Relaxed structures: Ag2Al2STeSe2

In Ag2Al2STeSe2, every Ag atom was replaced by Na or Au. Each began in the structure of Ag2Al2STeSe2, and the atoms and the lattice relaxed within its symmetry.

Ag2Al2STeSe2 (C2), relaxed in MS0 (VASP):
{"group": "C2", "cell": {"a": 12.495, "b": 5.964, "c": 6.024, "beta": 116.87}, "sites": [["Ag", "4c", 0.1243, 0.9956, 0.8584], ["Al", "4c", 0.1267, 0.4619, 0.3945], ["S", "2b", 0, 0.2659, 0.5], ["Se", "4c", 0.2498, 0.2215, 0.2845], ["Te", "2a", 0, 0.7034, 0]]}

Na2Al2STeSe2 (C2), relaxed in PBEsol (our DFT code):
{"group": "C2", "cell": {"a": 11.195, "b": 6.654, "c": 6.748, "beta": 122.78}, "sites": [["Al", "4c", 0.1269, 0.4623, 0.3916], ["Na", "4c", 0.1362, 0.0098, 0.8636], ["S", "2b", 0, 0.2843, 0.5], ["Se", "4c", 0.2497, 0.7143, 0.6877], ["Te", "2a", 0, 0.6699, 0]]}

Au2Al2STeSe2 (C2), unstable to distortion according to a learned potential, relaxed in PBEsol (our DFT code):
{"group": "C2", "cell": {"a": 12.31, "b": 5.861, "c": 5.916, "beta": 116.38}, "sites": [["Al", "4c", 0.1331, 0.4793, 0.383], ["Au", "4c", 0.1105, 0.9708, 0.7445], ["S", "2b", 0, 0.2935, 0.5], ["Se", "4c", 0.233, 0.1955, 0.2496], ["Te", "2a", 0, 0.7424, 0]]}

Au2Al2STeSe2 (C2), unstable to distortion according to a learned potential, relaxed in MS0 (VASP):
{"group": "C2", "cell": {"a": 12.469, "b": 5.859, "c": 5.987, "beta": 115.91}, "sites": [["Al", "4c", 0.1316, 0.4808, 0.3885], ["Au", "4c", 0.1002, 0.9585, 0.7497], ["S", "2b", 0, 0.292, 0.5], ["Se", "4c", 0.2387, 0.2099, 0.2641], ["Te", "2a", 0, 0.7368, 0]]}

Na2Al2STeSe2 (C2), held on the lattice of Ag2Al2STeSe2, relaxed in r2SCAN (our DFT code):
{"group": "C2", "cell": {"a": 12.397, "b": 6.007, "c": 6.06, "beta": 117.08}, "sites": [["Al", "4c", 0.1249, 0.4651, 0.3842], ["Na", "4c", 0.1389, 0.0051, 0.8367], ["S", "2b", 0, 0.2888, 0.5], ["Se", "4c", 0.2393, 0.1974, 0.2949], ["Te", "2a", 0, 0.7032, 0]]}

Na2Al2STeSe2 (C2), held on the lattice of Ag2Al2STeSe2, relaxed in PBEsol (our DFT code):
{"group": "C2", "cell": {"a": 12.44, "b": 5.915, "c": 5.951, "beta": 116.69}, "sites": [["Al", "4c", 0.124, 0.472, 0.3771], ["Na", "4c", 0.1451, 0.0018, 0.8107], ["S", "2b", 0, 0.2987, 0.5], ["Se", "4c", 0.227, 0.1771, 0.2847], ["Te", "2a", 0, 0.7265, 0]]}
